Relaxed structures: Fm-3m MgS(100) on F-43m NbRuSb(110)

6 cells of MgS(100) on 3 of NbRuSb(110), with [011] along [1-1-2]; the film is strained by +2.8% and −3.1% in the plane and +0.2% along its normal. The learned potential PET-MAD placed the film on the substrate, for up to three pairs of terminations. DFT then relaxed up to 6 Å on each side of the interface, with the rest of the substrate held and the rest of the film rigid, and the same atoms of each slab alone.

The interface (42 Mg, 33 Nb, 33 Ru, 42 S and 33 Sb atoms), relaxed in r2SCAN+rVV10:
183
Lattice="4.3486 6.1499 0 -8.6973 6.1499 0 0 0 53.76" pbc="T T F"
Sb -4.35 3.187 6.821
Sb -0.001 3.187 6.821
Sb -4.35 9.337 6.821
Nb 0 0.055 7.109
Ru -2.171 1.536 7.131
Nb -4.349 6.205 7.109
Nb 0 6.205 7.109
Ru -6.52 7.686 7.131
Ru -2.171 7.686 7.131
Nb -2.174 3.064 9.077
Ru -4.349 4.665 9.136
Ru 0 4.665 9.136
Nb -6.523 9.214 9.077
Nb -2.174 9.214 9.077
Ru -4.349 10.815 9.136
Sb -6.522 6.14 9.202
Sb -2.174 6.14 9.202
Sb 2.175 6.14 9.202
Nb 0 0.014 11.339
Ru -2.175 1.543 11.339
Sb -4.349 3.084 11.295
Sb 0 3.084 11.295
Nb -4.348 6.164 11.339
Nb 0 6.164 11.339
Ru -6.524 7.693 11.339
Ru -2.175 7.693 11.339
Sb -4.349 9.234 11.295
Nb -2.174 3.075 13.486
Nb 2.174 3.075 13.486
Ru -4.349 4.612 13.486
Ru 0 4.612 13.486
Sb -6.523 6.15 13.486
Sb -2.174 6.15 13.486
Sb 2.174 6.15 13.486
Nb -2.174 9.225 13.486
Ru -4.349 10.762 13.486
Nb 0 0 15.66
Ru -2.174 1.538 15.66
Sb -4.349 3.075 15.66
Sb 0 3.075 15.66
Nb -4.349 6.15 15.66
Nb 0 6.15 15.66
Ru -6.523 7.687 15.66
Ru -2.174 7.687 15.66
Sb -4.349 9.225 15.66
Nb -2.174 3.075 17.835
Nb 2.174 3.075 17.835
Ru -4.349 4.612 17.835
Ru 0 4.612 17.835
Sb -6.523 6.15 17.835
Sb -2.174 6.15 17.835
Sb 2.174 6.15 17.835
Nb -2.174 9.225 17.835
Ru -4.349 10.762 17.835
Nb 0 0 20.009
Ru -2.174 1.538 20.009
Sb -4.349 3.075 20.009
Sb 0 3.075 20.009
Nb -4.349 6.15 20.009
Nb 0 6.15 20.009
Ru -6.523 7.687 20.009
Ru -2.174 7.687 20.009
Sb -4.349 9.225 20.009
Nb -2.174 3.075 22.183
Nb 2.174 3.075 22.183
Ru -4.349 4.612 22.183
Ru 0 4.612 22.183
Sb -6.523 6.15 22.183
Sb -2.174 6.15 22.183
Sb 2.174 6.15 22.183
Nb -2.174 9.225 22.183
Ru -4.349 10.762 22.183
Sb -0.006 3.064 24.334
Sb -4.353 9.198 24.33
Sb 0.005 9.219 24.347
Nb -4.35 6.148 24.369
Nb -0.005 6.155 24.352
Ru -6.533 7.679 24.382
Ru -2.172 7.683 24.371
Ru 2.172 7.686 24.367
Nb -4.343 12.289 24.359
Ru -4.362 10.753 26.449
Nb -2.145 3.032 26.545
Ru -4.361 4.633 26.48
Ru -0.008 4.634 26.48
Sb 2.193 6.122 26.512
Nb -6.554 9.16 26.53
Nb -2.168 9.222 26.526
Sb -6.539 6.126 26.572
Sb -2.197 6.145 26.558
Sb -4.423 9.137 28.524
Sb -4.292 3.104 28.582
Sb 0.03 3.119 28.643
Nb 0.025 6.147 28.616
Ru 2.232 7.523 28.733
Nb -4.342 6.104 28.806
Ru -2.17 7.625 28.759
Nb -4.4 12.117 28.77
Ru -6.615 7.408 28.883
S 0.996 6.877 30.977
Mg -6.673 5.423 31.205
S -4.841 11.258 31.248
Mg 1.189 4.372 31.294
Mg -1.708 6.389 31.277
S -6.966 8.06 31.333
S -2.012 8.925 31.257
Mg -0.844 1.491 31.378
Mg -3.789 3.371 31.39
S -4.219 5.922 31.365
Mg -4.497 8.57 31.39
S -1.343 3.93 31.611
S 1.322 4.427 33.923
S -6.69 5.414 33.917
S -1.615 6.477 33.944
Mg -7.044 7.974 33.934
Mg -1.999 8.994 33.928
Mg -4.864 11.113 33.933
S -0.907 1.335 33.965
S -3.844 3.331 33.959
Mg -1.266 3.912 34.021
Mg -4.165 5.932 33.959
Mg 0.915 6.945 33.974
S -4.524 8.525 33.953
Mg -0.899 1.329 36.549
Mg -3.798 3.379 36.549
S -1.261 3.892 36.549
Mg 1.276 4.404 36.549
Mg -6.697 5.429 36.549
S -4.16 5.941 36.549
Mg -1.624 6.454 36.549
S 0.913 6.966 36.549
S -7.059 7.991 36.549
Mg -4.523 8.504 36.549
S -1.986 9.016 36.549
S -4.885 11.066 36.549
S -0.899 1.329 39.145
S -3.798 3.379 39.145
Mg -1.261 3.892 39.145
S 1.276 4.404 39.145
S -6.697 5.429 39.145
Mg -4.16 5.941 39.145
S -1.624 6.454 39.145
Mg 0.913 6.966 39.145
Mg -7.059 7.991 39.145
S -4.523 8.504 39.145
Mg -1.986 9.016 39.145
Mg -4.885 11.066 39.145
Mg -0.899 1.329 41.741
Mg -3.798 3.379 41.741
S -1.261 3.892 41.741
Mg 1.276 4.404 41.741
Mg -6.697 5.429 41.741
S -4.16 5.941 41.741
Mg -1.624 6.454 41.741
S 0.913 6.966 41.741
S -7.059 7.991 41.741
Mg -4.523 8.504 41.741
S -1.986 9.016 41.741
S -4.885 11.066 41.741
S -0.899 1.328 44.305
S -3.798 3.378 44.305
S 1.275 4.403 44.305
S -6.697 5.428 44.305
S -1.624 6.453 44.305
S -4.523 8.503 44.305
Mg -1.261 3.893 44.386
Mg -4.16 5.943 44.386
Mg 0.914 6.968 44.386
Mg -7.059 7.993 44.386
Mg -1.986 9.018 44.386
Mg -4.885 11.068 44.386
Mg -0.9 1.332 46.812
Mg -3.799 3.382 46.812
Mg 1.274 4.407 46.812
Mg -6.698 5.432 46.812
Mg -1.625 6.457 46.812
Mg -4.524 8.507 46.812
S -1.262 3.891 46.996
S -4.161 5.941 46.996
S 0.912 6.966 46.996
S -7.06 7.991 46.996
S -1.987 9.016 46.996
S -4.886 11.066 46.996

The strained slab of Fm-3m MgS(100) alone (42 Mg and 42 S atoms), relaxed in r2SCAN+rVV10:
84
Lattice="4.3486 6.1499 0 -8.6973 6.1499 0 0 0 28.8" pbc="T T F"
S -1.273 3.83 6.534
S -4.172 5.88 6.534
S 0.901 6.905 6.534
S -7.071 7.93 6.534
S -1.998 8.955 6.534
S -4.897 11.005 6.534
Mg -0.911 1.269 6.722
Mg -3.81 3.319 6.722
Mg 1.263 4.344 6.722
Mg -6.709 5.369 6.722
Mg -1.636 6.394 6.722
Mg -4.535 8.444 6.722
S -0.91 1.268 9.226
S -3.809 3.318 9.226
Mg -1.273 3.831 9.161
S 1.264 4.343 9.226
S -6.709 5.368 9.226
Mg -4.172 5.881 9.161
S -1.635 6.393 9.226
Mg 0.902 6.906 9.161
Mg -7.071 7.931 9.161
S -4.534 8.443 9.226
Mg -1.998 8.956 9.161
Mg -4.897 11.006 9.161
Mg -0.91 1.269 11.804
Mg -3.809 3.319 11.804
S -1.272 3.831 11.804
Mg 1.264 4.344 11.804
Mg -6.708 5.369 11.804
S -4.171 5.881 11.804
Mg -1.635 6.394 11.804
S 0.902 6.906 11.804
S -7.07 7.931 11.804
Mg -4.534 8.444 11.804
S -1.997 8.956 11.804
S -4.896 11.006 11.804
S -0.91 1.269 14.4
S -3.809 3.319 14.4
Mg -1.272 3.831 14.4
S 1.264 4.344 14.4
S -6.708 5.369 14.4
Mg -4.171 5.881 14.4
S -1.635 6.394 14.4
Mg 0.902 6.906 14.4
Mg -7.07 7.931 14.4
S -4.534 8.444 14.4
Mg -1.997 8.956 14.4
Mg -4.896 11.006 14.4
Mg -0.91 1.269 16.996
Mg -3.809 3.319 16.996
S -1.272 3.831 16.996
Mg 1.264 4.344 16.996
Mg -6.708 5.369 16.996
S -4.171 5.881 16.996
Mg -1.635 6.394 16.996
S 0.902 6.906 16.996
S -7.07 7.931 16.996
Mg -4.534 8.444 16.996
S -1.997 8.956 16.996
S -4.896 11.006 16.996
S -0.91 1.268 19.56
S -3.809 3.318 19.56
Mg -1.272 3.833 19.64
S 1.264 4.343 19.56
S -6.708 5.368 19.56
Mg -4.171 5.882 19.64
S -1.635 6.393 19.56
Mg 0.903 6.907 19.64
Mg -7.07 7.932 19.64
S -4.534 8.443 19.56
Mg -1.996 8.957 19.64
Mg -4.896 11.007 19.64
Mg -0.911 1.272 22.067
Mg -3.81 3.322 22.067
Mg 1.263 4.347 22.067
Mg -6.709 5.372 22.067
Mg -1.636 6.397 22.067
Mg -4.535 8.447 22.067
S -1.273 3.831 22.251
S -4.172 5.881 22.251
S 0.901 6.906 22.251
S -7.071 7.931 22.251
S -1.998 8.956 22.251
S -4.897 11.006 22.251
